Relaxed surfaces of RhSbSnO6 (Pc)

Miller indices refer to the conventional cell with roughly a = 6.9 Å, b = 5.7 Å, c = 10.6 Å, beta = 103.1°. A slab's termination, or an adsorbate's site, needn't be the most stable one. Unless it was free, the lattice is the bulk crystal's, which may come from another functional.

A (11-2) slab (72 O, 12 Rh, 12 Sb and 12 Sn atoms), relaxed in r2SCAN with the first 36 atoms held:
108
Lattice="8.9788 0 0 0.1308 12.7 0 0 0 24.0009" pbc="T T F"
O 8.837 2.872 10.748
O 7.856 7.642 10.742
O 5.972 11.25 10.737
O 4.853 3.507 10.765
O 2.959 6.965 10.819
O 1.993 11.932 10.758
Sn 4.585 1.58 11.424
Sn 4.665 7.96 11.41
Rh 1.707 10.039 11.408
O 2.503 1.865 11.536
Rh 1.559 3.694 11.459
O 0.602 5.485 11.549
Sb 7.583 5.825 11.471
O 3.689 9.741 11.469
O 8.658 10.395 11.512
Sb 7.688 12.116 11.45
O 6.584 1.187 11.614
O 5.601 6.167 11.57
O 0.008 0.531 12.367
O 6.976 4.199 12.434
O 1.098 8.31 12.386
Sb 1.987 0.222 12.507
Sn 7.967 2.414 12.526
O 2.942 4.815 12.519
Sn 8.024 8.731 12.535
O 6.03 9.049 12.451
Rh 5.068 10.794 12.5
O 4.088 12.617 12.453
Rh 4.976 4.518 12.558
Sb 2.01 6.572 12.568
O 0.715 3.244 13.208
O 7.763 6.805 13.199
O 1.83 11.067 13.153
O 6.831 11.642 13.181
O 4.64 2.593 13.263
O 3.666 7.524 13.26
O 3.454 0.48 7.205
O 8.326 0.945 7.203
O 2.394 4.992 7.177
O 0.604 8.763 7.168
O 5.505 9.296 7.206
O 6.524 4.502 7.283
O 7.322 7.227 7.822
Sb 2.191 3.233 7.946
O 0.16 3.518 7.876
Sn 8.195 5.347 7.926
Rh 5.341 7.517 7.943
O 3.323 7.79 7.931
O 1.336 11.339 7.867
Sn 8.293 11.834 7.913
O 6.173 12.021 7.896
Rh 5.098 1.141 7.963
O 4.228 2.912 7.994
Sb 2.224 9.475 7.985
O 0.638 6.501 8.803
O 7.706 10.095 8.778
Sb 5.691 10.365 8.838
O 3.672 10.675 8.752
O 1.494 1.613 8.922
Rh 8.527 1.925 8.949
O 4.681 5.721 8.869
Sn 2.647 6.097 8.928
Rh 8.684 8.257 8.861
Sn 2.662 12.551 8.886
O 6.554 2.246 8.969
Sb 5.631 4.007 8.966
O 4.294 0.661 9.639
O 5.445 8.499 9.601
O 8.236 0.036 9.741
O 2.324 4.202 9.656
O 7.286 4.953 9.739
O 1.417 9.06 9.683
O 4.293 10.205 14.247
O 2.247 1.13 14.292
O 7.236 1.791 14.292
O 5.255 5.422 14.283
O 1.232 6.1 14.305
O 8.332 9.526 14.352
Rh 7.137 12.617 15.032
O 4.998 0.265 15.079
Sb 4.006 1.989 15.063
Sn 1.014 4.149 15.063
Rh 6.908 6.21 15.1
O 5.998 7.977 15.086
Sb 3.999 8.413 15.073
O 2.041 8.786 15.104
Sn 1.064 10.532 15.063
O 9.082 12.317 15.068
O 3.042 3.77 15.197
O 7.855 4.405 15.158
Rh 1.41 0.708 15.99
Sb 7.373 2.683 16.03
Sn 4.384 5.035 16.031
Rh 1.307 7.037 16
O 6.513 10.972 16.044
Sn 4.457 11.274 15.968
O 0.409 2.487 16.073
O 5.37 3.069 16.065
O 3.342 6.802 16.051
O 8.298 7.219 16.149
Sb 7.477 9.162 16.1
O 2.478 11.659 16.063
O 3.095 1.467 16.688
O 1.232 5.257 16.723
O 4.288 9.434 16.731
O 7.193 0.904 16.773
O 6.062 5.737 16.811
O 0.104 9.947 16.797

A (010) slab (48 O, 8 Rh, 8 Sb and 8 Sn atoms), relaxed in r2SCAN:
72
Lattice="6.9601 0 0 -2.1685 10.3039 0 0 0 24.632" pbc="T T F"
O -0.01 7.561 7.143
O 3.74 7.826 7.117
O 5.867 0.609 7.365
Sb 0.983 0.913 7.402
O 3.039 1.136 7.355
O 2.988 4.144 7.369
O -0.169 4.37 7.376
Rh 4.889 4.264 7.69
Sn 1.862 7.753 7.689
Sn -1.617 7.799 8.404
Sb 4.446 0.86 8.604
Rh 1.426 4.264 8.575
O 0.873 2.344 8.84
O -1.076 9.722 8.818
O 4.816 5.797 8.896
O 1.983 6.181 8.895
O 4.942 2.817 8.978
O 1.736 9.263 8.964
O 3.898 7.911 10.044
O 5.814 0.657 10.107
O 2.832 4.149 10.088
O 0.056 4.508 10.114
O -0.295 7.48 10.119
O 3.106 1.065 10.151
Sb 3.39 6.031 10.331
Sn -0.51 2.549 10.413
Rh 0.307 9.464 10.359
Sn 2.981 2.612 11.426
Sb -0.102 5.991 11.401
Rh 3.78 9.441 11.463
O 1.892 6.33 11.609
O 0.98 2.197 11.745
O 4.846 5.667 11.67
O 1.793 9.149 11.693
O 4.969 2.868 11.777
O -1.17 9.775 11.752
O 2.877 3.997 12.939
O -0.085 4.623 12.88
O -0.104 7.349 12.887
O 3.885 8.02 12.855
O 5.93 0.515 12.962
O 2.976 1.178 13.022
Sb 0.982 0.839 13.231
Rh 4.864 4.289 13.169
Sn 1.897 7.764 13.205
Sn -1.595 7.701 14.219
Sb 4.474 0.879 14.301
Rh 1.391 4.312 14.273
O 0.789 2.329 14.513
O 4.729 5.809 14.524
O 2.022 6.217 14.481
O 1.748 9.301 14.544
O -1.029 9.66 14.518
O 4.982 2.759 14.588
O 5.9 0.645 15.736
O 3.068 1.029 15.737
O 2.82 4.111 15.668
O 3.858 7.969 15.654
O 0.009 4.57 15.814
O -0.211 7.496 15.792
Sb 3.362 6.012 16.028
Rh 0.342 9.416 16.057
Sn -0.533 2.647 16.228
Sn 2.946 2.601 16.943
Rh 3.805 9.416 16.942
Sb -0.101 6.065 17.23
O 4.782 5.761 17.267
O 1.955 6.288 17.277
O 1.903 9.296 17.263
O -1.253 9.522 17.256
O 1.074 2.409 17.489
O 4.824 2.674 17.515

A (11-2) slab (72 O, 12 Rh, 12 Sb and 12 Sn atoms), relaxed in r2SCAN with the first 42 atoms held:
108
Lattice="8.9788 0 0 0.1308 12.7 0 0 0 25.0465" pbc="T T F"
O 3.442 0.301 10.748
O 2.461 5.072 10.742
O 0.576 8.68 10.737
O 8.436 0.937 10.765
O 6.542 4.394 10.819
O 5.576 9.362 10.758
Sn 8.248 5.389 11.41
Rh 5.291 7.469 11.408
Sn 8.3 11.71 11.424
Rh 5.142 1.123 11.459
O 4.186 2.914 11.549
Sb 2.187 3.254 11.471
O 7.273 7.171 11.469
O 3.263 7.824 11.512
Sb 2.293 9.546 11.45
O 6.217 11.994 11.536
O 0.206 3.597 11.57
O 1.319 11.317 11.614
O 1.581 1.629 12.434
O 4.682 5.74 12.386
O 3.722 10.66 12.367
O 6.525 2.245 12.519
Sn 2.629 6.161 12.535
O 0.635 6.479 12.451
Rh 8.652 8.223 12.5
O 7.672 10.047 12.453
Sb 5.701 10.351 12.507
Sn 2.703 12.544 12.526
Rh 8.559 1.947 12.558
Sb 5.594 4.001 12.568
O 4.299 0.674 13.208
O 2.368 4.234 13.199
O 5.413 8.497 13.153
O 1.436 9.072 13.181
O 8.224 0.023 13.263
O 7.249 4.954 13.26
O 8.837 2.872 14.316
O 4.853 3.507 14.333
O 7.856 7.642 14.309
O 5.972 11.25 14.305
O 1.993 11.932 14.325
O 2.959 6.965 14.387
O 4.155 6.211 7.146
O 0.084 6.682 7.205
O 7.22 10.519 7.219
O 3.048 11.062 7.222
O 1.027 1.93 7.265
Sb 5.731 0.527 7.718
O 1.895 4.638 7.811
O 3.674 0.997 7.882
Sn 2.701 2.749 7.92
Rh 8.874 4.901 7.925
O 6.855 5.129 7.89
O 4.92 8.761 7.881
Sn 2.906 9.241 7.933
O 0.803 9.385 7.883
Sb 5.807 6.901 7.953
Rh 8.863 11.218 7.998
O 7.82 0.262 8.071
O 4.244 3.887 8.646
O 8.15 3.084 8.758
Rh 3.291 5.668 8.828
O 2.311 7.482 8.797
Sb 0.291 7.756 8.837
O 7.259 8.062 8.785
O 5.245 11.733 8.839
Sn 6.272 9.972 8.892
Sb 0.183 1.389 8.953
Rh 3.247 12.054 8.954
O 1.296 12.358 8.993
Sn 6.19 3.553 9.068
O 5.855 1.624 9.464
O 8.994 5.881 9.586
O 1.824 2.397 9.738
O 5.009 6.459 9.665
O 2.995 10.156 9.749
O 8.044 10.74 9.667
Sb 7.653 12.08 15.01
Sn 4.575 1.554 15.086
O 2.459 1.838 15.115
Rh 1.526 3.63 15.115
O 0.614 5.399 15.109
Sb 7.596 5.828 15.107
O 5.636 6.194 15.13
Sn 4.679 7.956 15.086
O 3.744 9.803 15.084
Rh 1.752 10.072 15.051
O 8.706 10.378 15.097
O 6.594 1.171 15.184
Sn 7.96 2.415 16.037
Rh 4.903 4.445 16.025
Sn 8.047 8.693 16.026
Sb 1.944 0.146 16.116
O 8.868 0.451 16.051
O 6.941 4.205 16.077
Sb 2.098 6.597 16.13
O 1.127 8.401 16.052
O 4.096 12.588 16.103
O 2.924 4.631 16.166
O 6.051 9.06 16.163
Rh 5.039 10.791 16.266
O 4.825 2.665 16.742
O 1.856 10.991 16.75
O 6.766 11.565 16.677
O 0.693 3.1 16.806
O 7.894 6.843 16.773
O 3.708 7.387 16.813
O 4.299 10.526 17.794

A (11-2) slab (72 O, 12 Rh, 12 Sb and 12 Sn atoms), relaxed in r2SCAN with the first 42 atoms held:
108
Lattice="8.9788 0 0 0.1308 12.7 0 0 0 25.0465" pbc="T T F"
O 3.442 0.301 10.748
O 2.461 5.072 10.742
O 0.576 8.68 10.737
O 8.436 0.937 10.765
O 6.542 4.394 10.819
O 5.576 9.362 10.758
Sn 8.248 5.389 11.41
Rh 5.291 7.469 11.408
Sn 8.3 11.71 11.424
Rh 5.142 1.123 11.459
O 4.186 2.914 11.549
Sb 2.187 3.254 11.471
O 7.273 7.171 11.469
O 3.263 7.824 11.512
Sb 2.293 9.546 11.45
O 6.217 11.994 11.536
O 0.206 3.597 11.57
O 1.319 11.317 11.614
O 1.581 1.629 12.434
O 4.682 5.74 12.386
O 3.722 10.66 12.367
O 6.525 2.245 12.519
Sn 2.629 6.161 12.535
O 0.635 6.479 12.451
Rh 8.652 8.223 12.5
O 7.672 10.047 12.453
Sb 5.701 10.351 12.507
Sn 2.703 12.544 12.526
Rh 8.559 1.947 12.558
Sb 5.594 4.001 12.568
O 4.299 0.674 13.208
O 2.368 4.234 13.199
O 5.413 8.497 13.153
O 1.436 9.072 13.181
O 8.224 0.023 13.263
O 7.249 4.954 13.26
O 8.837 2.872 14.316
O 4.853 3.507 14.333
O 7.856 7.642 14.309
O 5.972 11.25 14.305
O 1.993 11.932 14.325
O 2.959 6.965 14.387
O 4.079 6.238 7.148
O 9.034 6.676 7.211
O 7.228 10.535 7.218
O 3.041 11.073 7.235
O 1.032 1.932 7.269
Sb 5.731 0.533 7.724
O 1.883 4.641 7.845
O 3.673 1.002 7.884
Sn 2.702 2.758 7.926
Rh 8.863 4.897 7.933
O 6.856 5.083 7.88
Sb 5.819 6.915 7.852
O 4.906 8.801 7.878
Sn 2.906 9.236 7.937
O 0.803 9.389 7.876
Rh 8.864 11.216 7.997
O 7.825 0.264 8.075
O 4.24 3.9 8.637
O 8.158 3.079 8.781
Rh 3.289 5.688 8.823
O 2.292 7.487 8.809
Sb 0.268 7.765 8.839
O 7.27 8.094 8.823
O 5.243 11.736 8.84
Sn 6.27 9.966 8.893
Sb 0.184 1.395 8.956
Rh 3.244 12.058 8.953
O 1.3 12.359 8.988
Sn 6.187 3.559 9.067
O 5.853 1.629 9.466
O 8.986 5.883 9.588
O 5.024 6.493 9.613
O 1.832 2.386 9.744
O 2.986 10.163 9.749
O 8.04 10.752 9.666
Sb 7.655 12.083 15.014
Sn 4.58 1.553 15.086
O 2.463 1.837 15.119
Rh 1.527 3.632 15.113
O 0.613 5.397 15.101
Sb 7.599 5.827 15.107
O 5.638 6.19 15.129
Sn 4.68 7.953 15.083
O 3.739 9.796 15.099
Rh 1.75 10.073 15.052
O 8.705 10.382 15.097
O 6.598 1.177 15.182
O 8.875 0.458 16.049
Sn 7.963 2.42 16.039
Rh 4.9 4.443 16.025
Sn 8.052 8.694 16.025
Sb 1.944 0.144 16.106
O 6.943 4.205 16.08
Sb 2.1 6.601 16.142
O 1.129 8.411 16.054
O 6.058 9.066 16.146
O 4.097 12.589 16.103
O 2.93 4.624 16.161
Rh 5.046 10.79 16.258
O 4.826 2.666 16.743
O 6.771 11.58 16.682
O 0.695 3.103 16.807
O 7.893 6.845 16.772
O 3.719 7.387 16.811
O 1.854 11.003 16.756
O 4.344 10.516 17.803

A (11-1) slab (72 O, 12 Rh, 12 Sb and 12 Sn atoms), relaxed in r2SCAN with the first 36 atoms held:
108
Lattice="8.9788 0 0 3.7143 10.7394 0 0 0 26.5589" pbc="T T F"
O 6.542 3.347 11.389
O 2.461 4.012 11.541
Sn 6.286 9.228 11.487
O 4.186 1.709 11.585
Sb 2.187 2.056 11.624
O 9.185 2.346 11.832
O 1.581 0.202 11.993
Rh 8.559 0.462 12.216
O 11.938 9.151 12.242
O 6.525 0.756 12.278
Sn 8.248 4.09 12.276
O 8.013 9.784 12.406
O 9.555 7.417 12.735
Sb 5.594 2.396 12.908
O 7.273 5.75 12.924
Rh 5.291 6.052 12.965
O 5.576 8.053 12.981
O 3.263 6.353 13.181
O 4.682 4.096 13.313
O 2.368 2.406 13.58
Sn 2.629 4.443 13.594
O 9.614 4.771 13.62
Sb 11.272 7.997 13.695
O 7.249 3.064 13.877
O 8.837 0.75 14.181
Rh 8.652 6.401 14.246
O 4.853 1.343 14.408
O 10.298 9.613 14.438
Sn 8.3 10.047 14.389
O 6.217 10.278 14.589
O 7.672 8.136 14.807
O 3.722 8.744 14.93
O 5.413 6.442 14.953
Sb 5.701 8.405 14.96
Rh 1.559 1.289 15.125
O 10.415 6.975 15.17
Sn 10.131 7.847 7.123
O 1.149 2.268 7.221
O 7.709 0.566 7.305
O 5.887 2.723 7.336
O 8.89 9.73 7.425
Sb 5.808 0.825 7.601
O 3.774 1.093 7.573
O 6.624 7.989 8.035
O 5.002 10.304 8.004
Rh 6.872 9.928 8.051
Sn 2.805 2.782 8.19
O 11.601 8.618 8.179
Sb 9.161 1.132 8.508
O 4.227 6.207 8.604
O 1.96 4.596 8.705
O 9.23 6.786 8.774
Rh 8.954 4.802 8.861
O 6.93 5.152 8.926
O 8.28 2.863 9.112
Sn 6.246 3.266 9.315
O 4.238 3.595 9.394
Sb 5.885 6.829 9.399
O 5.958 1.188 9.49
O 1.889 1.786 9.716
O 7.281 10.201 9.923
Rh 3.338 5.236 10.027
O 8.49 0.135 10.147
Sn 11.917 8.837 10.079
O 4.934 8.442 10.237
O 9.822 9.096 10.369
O 11.294 6.928 10.627
O 9.012 5.221 10.747
Sb 9.311 7.229 10.712
O 7.328 7.521 10.74
Rh 5.168 0.057 10.933
O 5.05 5.794 10.987
O 2.898 4.583 15.585
Sn 11.684 10.477 15.645
O 7.86 5.265 15.739
O 9.582 2.957 15.835
Sb 7.606 3.305 15.834
O 5.623 3.598 16.04
O 6.99 1.445 16.224
Rh 4.956 1.718 16.443
O 2.923 1.951 16.496
O 8.383 10.416 16.515
O 0.695 0.275 16.603
Sn 4.589 5.294 16.555
O 6.035 8.704 16.942
O 11.087 9.302 17.138
Sb 2.051 3.633 17.235
O 3.725 7.03 17.152
Rh 10.745 7.298 17.238
O 8.774 7.689 17.437
O 10.049 5.378 17.653
Sn 8.028 5.824 17.694
O 7.732 3.72 17.839
O 6.039 6.029 17.872
O 3.637 4.295 18.05
Sb 7.828 9.393 18.158
O 5.176 2.055 18.293
Rh 5.194 7.742 18.38
Sn 1.226 0.605 18.493
O 1.258 2.577 18.669
O 3.09 0.152 18.837
Rh 6.791 2.256 18.892
O 4.276 9.452 19.107
Sb 11.239 9.548 19.052
O 8.09 0.735 19.178
O 11.064 7.634 19.201
O 6.9 8.12 19.309
O 9.358 10.004 19.271

A (001) slab (24 O, 4 Rh, 4 Sb and 4 Sn atoms), relaxed in r2SCAN with the first 12 atoms held:
36
Lattice="5.6723 0 0 0 6.9601 0 0 0 23.5337" pbc="T T F"
O 5.099 3.973 10.67
O 2.264 3.885 10.761
Rh 3.75 2.516 10.947
Rh 4.845 5.959 10.921
O 5.146 1.028 11.212
O 2.243 1.128 11.175
O 0.645 5.925 12.322
O 3.429 5.849 12.428
Sb 0.889 0.98 12.608
Sb 2.012 4.462 12.643
O 3.482 3.103 12.863
O 0.71 2.97 12.976
O 5.11 6.859 7.185
O 2.513 0.139 7.306
Sb 4.54 1.837 7.345
O 2.319 4.294 7.662
Sb 3.742 5.599 7.721
O 5.03 4.162 7.755
O 0.583 2.061 8.59
O 3.488 1.923 9.051
Sn 0.923 4.045 9.092
Sn 1.87 0.6 9.174
O 0.614 6.026 9.567
O 3.436 6.119 9.565
O 5.128 0.922 13.984
O 2.214 0.833 14.061
Sn 3.792 6.401 14.391
O 2.227 4.957 14.53
Sn 4.703 2.872 14.552
O 5.085 4.895 14.783
Rh 1.933 1.309 15.944
O 3.234 2.711 15.89
O 0.593 2.885 15.883
Rh 0.928 4.957 15.994
O 3.399 0.043 16.214
O 0.867 6.8 16.429
